Relaxed structures from a DFT study of GaN (P63mc); wurtzite structure, under a constant hydrostatic pressure of 8 GPa, in tension along [0001]

They can include metastable forms, forms that only their symmetry keeps from distorting, and reference structures, such as a clean host or a free molecule. Many lattices were held, and may come from another functional.

The crystal (GaN), relaxed in r2SCAN with its tensile strain held at 1% and its other strains free, under a hydrostatic pressure of 8 GPa:
{"group": "P6_3mc", "cell": {"a": 3.14, "c": 5.178}, "sites": [["Ga", "2b", "1/3", "2/3", 0.0013], ["N", "2b", "1/3", "2/3", 0.3757]]}

The crystal (GaN), relaxed in r2SCAN with its tensile strain held at 2.5% and its other strains free, under a hydrostatic pressure of 8 GPa:
{"group": "P6_3mc", "cell": {"a": 3.131, "c": 5.255}, "sites": [["Ga", "2b", "1/3", "2/3", 0.0026], ["N", "2b", "1/3", "2/3", 0.3744]]}

The crystal (GaN), relaxed in r2SCAN with its tensile strain held at 5% and its other strains free, under a hydrostatic pressure of 8 GPa:
{"group": "P6_3mc", "cell": {"a": 3.117, "c": 5.383}, "sites": [["Ga", "2b", "1/3", "2/3", 0.0044], ["N", "2b", "1/3", "2/3", 0.3726]]}

The crystal (GaN), relaxed in r2SCAN with its tensile strain held at 7.5% and its other strains free, under a hydrostatic pressure of 8 GPa:
{"group": "P6_3mc", "cell": {"a": 3.106, "c": 5.511}, "sites": [["Ga", "2b", "1/3", "2/3", 0.0055], ["N", "2b", "1/3", "2/3", 0.3715]]}

The crystal (GaN), relaxed in r2SCAN with its tensile strain held at 10% and its other strains free, under a hydrostatic pressure of 8 GPa:
{"group": "P6_3mc", "cell": {"a": 3.098, "c": 5.64}, "sites": [["Ga", "2b", "1/3", "2/3", 0.0057], ["N", "2b", "1/3", "2/3", 0.3713]]}

The crystal (GaN), relaxed in r2SCAN with its tensile strain held at 12.5% and its other strains free, under a hydrostatic pressure of 8 GPa:
{"group": "P6_3mc", "cell": {"a": 3.093, "c": 5.768}, "sites": [["Ga", "2b", "1/3", "2/3", 0.005], ["N", "2b", "1/3", "2/3", 0.372]]}

The crystal (GaN), relaxed in r2SCAN with its tensile strain held at 15% and its other strains free, under a hydrostatic pressure of 8 GPa:
{"group": "P6_3mc", "cell": {"a": 3.092, "c": 5.896}, "sites": [["Ga", "2b", "1/3", "2/3", 0.0026], ["N", "2b", "1/3", "2/3", 0.3744]]}

The crystal (GaN), relaxed in r2SCAN with its tensile strain held at 17.5% and its other strains free, under a hydrostatic pressure of 8 GPa:
{"group": "P6_3mc", "cell": {"a": 3.095, "c": 6.024}, "sites": [["Ga", "2b", "1/3", "2/3", 0.9984], ["N", "2b", "1/3", "2/3", 0.3786]]}

The crystal (GaN), relaxed in r2SCAN with its tensile strain held at 20% and its other strains free, under a hydrostatic pressure of 8 GPa:
{"group": "P6_3mc", "cell": {"a": 3.107, "c": 6.152}, "sites": [["Ga", "2b", "1/3", "2/3", 0.9908], ["N", "2b", "1/3", "2/3", 0.3862]]}

The crystal (GaN), relaxed in r2SCAN with its tensile strain held at 15.85% and its other strains free, under a hydrostatic pressure of 8 GPa:
{"group": "P6_3mc", "cell": {"a": 3.093, "c": 5.939}, "sites": [["Ga", "2b", "1/3", "2/3", 0.0013], ["N", "2b", "1/3", "2/3", 0.3757]]}

The crystal (GaN), relaxed in PBEsol with its tensile strain held at 1% and its other strains free, under a hydrostatic pressure of 8 GPa:
{"group": "P6_3mc", "cell": {"a": 3.137, "c": 5.175}, "sites": [["Ga", "2b", "1/3", "2/3", 0.0014], ["N", "2b", "1/3", "2/3", 0.3756]]}

The crystal (GaN), relaxed in PBEsol with its tensile strain held at 2.5% and its other strains free, under a hydrostatic pressure of 8 GPa:
{"group": "P6_3mc", "cell": {"a": 3.127, "c": 5.252}, "sites": [["Ga", "2b", "1/3", "2/3", 0.0028], ["N", "2b", "1/3", "2/3", 0.3742]]}

The crystal (GaN), relaxed in PBEsol with its tensile strain held at 5% and its other strains free, under a hydrostatic pressure of 8 GPa:
{"group": "P6_3mc", "cell": {"a": 3.113, "c": 5.38}, "sites": [["Ga", "2b", "1/3", "2/3", 0.0047], ["N", "2b", "1/3", "2/3", 0.3723]]}

The crystal (GaN), relaxed in PBEsol with its tensile strain held at 7.5% and its other strains free, under a hydrostatic pressure of 8 GPa:
{"group": "P6_3mc", "cell": {"a": 3.101, "c": 5.509}, "sites": [["Ga", "2b", "1/3", "2/3", 0.0058], ["N", "2b", "1/3", "2/3", 0.3712]]}

The crystal (GaN), relaxed in PBEsol with its tensile strain held at 10% and its other strains free, under a hydrostatic pressure of 8 GPa:
{"group": "P6_3mc", "cell": {"a": 3.093, "c": 5.637}, "sites": [["Ga", "2b", "1/3", "2/3", 0.0064], ["N", "2b", "1/3", "2/3", 0.3706]]}

The crystal (GaN), relaxed in PBEsol with its tensile strain held at 12.5% and its other strains free, under a hydrostatic pressure of 8 GPa:
{"group": "P6_3mc", "cell": {"a": 3.087, "c": 5.765}, "sites": [["Ga", "2b", "1/3", "2/3", 0.0059], ["N", "2b", "1/3", "2/3", 0.3711]]}

The crystal (GaN), relaxed in PBEsol with its tensile strain held at 15% and its other strains free, under a hydrostatic pressure of 8 GPa:
{"group": "P6_3mc", "cell": {"a": 3.085, "c": 5.893}, "sites": [["Ga", "2b", "1/3", "2/3", 0.0039], ["N", "2b", "1/3", "2/3", 0.3731]]}

The crystal (GaN), relaxed in PBEsol with its tensile strain held at 17.5% and its other strains free, under a hydrostatic pressure of 8 GPa:
{"group": "P6_3mc", "cell": {"a": 3.088, "c": 6.021}, "sites": [["Ga", "2b", "1/3", "2/3", 0.0002], ["N", "2b", "1/3", "2/3", 0.3768]]}

The crystal (GaN), relaxed in PBEsol with its tensile strain held at 20% and its other strains free, under a hydrostatic pressure of 8 GPa:
{"group": "P6_3mc", "cell": {"a": 3.098, "c": 6.149}, "sites": [["Ga", "2b", "1/3", "2/3", 0.9937], ["N", "2b", "1/3", "2/3", 0.3833]]}

The crystal (GaN), relaxed in PBEsol with its tensile strain held at 18.75% and its other strains free, under a hydrostatic pressure of 8 GPa:
{"group": "P6_3mc", "cell": {"a": 3.093, "c": 6.085}, "sites": [["Ga", "2b", "1/3", "2/3", 0.997], ["N", "2b", "1/3", "2/3", 0.38]]}

The crystal (GaN), relaxed in PBEsol with its tensile strain held at 18.12% and its other strains free, under a hydrostatic pressure of 8 GPa:
{"group": "P6_3mc", "cell": {"a": 3.091, "c": 6.053}, "sites": [["Ga", "2b", "1/3", "2/3", 0.9984], ["N", "2b", "1/3", "2/3", 0.3786]]}

The crystal (GaN), relaxed in PBEsol with its tensile strain held at 16.31% and its other strains free, under a hydrostatic pressure of 8 GPa:
{"group": "P6_3mc", "cell": {"a": 3.087, "c": 5.96}, "sites": [["Ga", "2b", "1/3", "2/3", 0.0018], ["N", "2b", "1/3", "2/3", 0.3752]]}

The crystal (GaN), relaxed in RPBE with its tensile strain held at 1% and its other strains free, under a hydrostatic pressure of 8 GPa:
{"group": "P6_3mc", "cell": {"a": 3.191, "c": 5.259}, "sites": [["Ga", "2b", "1/3", "2/3", 0.0011], ["N", "2b", "1/3", "2/3", 0.3759]]}

The crystal (GaN), relaxed in RPBE with its tensile strain held at 2.5% and its other strains free, under a hydrostatic pressure of 8 GPa:
{"group": "P6_3mc", "cell": {"a": 3.182, "c": 5.337}, "sites": [["Ga", "2b", "1/3", "2/3", 0.0024], ["N", "2b", "1/3", "2/3", 0.3746]]}

The crystal (GaN), relaxed in RPBE with its tensile strain held at 5% and its other strains free, under a hydrostatic pressure of 8 GPa:
{"group": "P6_3mc", "cell": {"a": 3.169, "c": 5.467}, "sites": [["Ga", "2b", "1/3", "2/3", 0.0039], ["N", "2b", "1/3", "2/3", 0.3731]]}

The crystal (GaN), relaxed in RPBE with its tensile strain held at 7.5% and its other strains free, under a hydrostatic pressure of 8 GPa:
{"group": "P6_3mc", "cell": {"a": 3.158, "c": 5.597}, "sites": [["Ga", "2b", "1/3", "2/3", 0.0048], ["N", "2b", "1/3", "2/3", 0.3722]]}

The crystal (GaN), relaxed in RPBE with its tensile strain held at 10% and its other strains free, under a hydrostatic pressure of 8 GPa:
{"group": "P6_3mc", "cell": {"a": 3.151, "c": 5.727}, "sites": [["Ga", "2b", "1/3", "2/3", 0.0049], ["N", "2b", "1/3", "2/3", 0.3721]]}

The crystal (GaN), relaxed in RPBE with its tensile strain held at 12.5% and its other strains free, under a hydrostatic pressure of 8 GPa:
{"group": "P6_3mc", "cell": {"a": 3.147, "c": 5.857}, "sites": [["Ga", "2b", "1/3", "2/3", 0.0035], ["N", "2b", "1/3", "2/3", 0.3735]]}

The crystal (GaN), relaxed in RPBE with its tensile strain held at 17.5% and its other strains free, under a hydrostatic pressure of 8 GPa:
{"group": "P6_3mc", "cell": {"a": 3.151, "c": 6.118}, "sites": [["Ga", "2b", "1/3", "2/3", 0.9956], ["N", "2b", "1/3", "2/3", 0.3814]]}

The crystal (GaN), relaxed in RPBE with its tensile strain held at 16.25% and its other strains free, under a hydrostatic pressure of 8 GPa:
{"group": "P6_3mc", "cell": {"a": 3.149, "c": 6.053}, "sites": [["Ga", "2b", "1/3", "2/3", 0.9981], ["N", "2b", "1/3", "2/3", 0.3789]]}

The crystal (GaN), relaxed in RPBE with its tensile strain held at 15% and its other strains free, under a hydrostatic pressure of 8 GPa:
{"group": "P6_3mc", "cell": {"a": 3.147, "c": 5.987}, "sites": [["Ga", "2b", "1/3", "2/3", 0.0003], ["N", "2b", "1/3", "2/3", 0.3767]]}
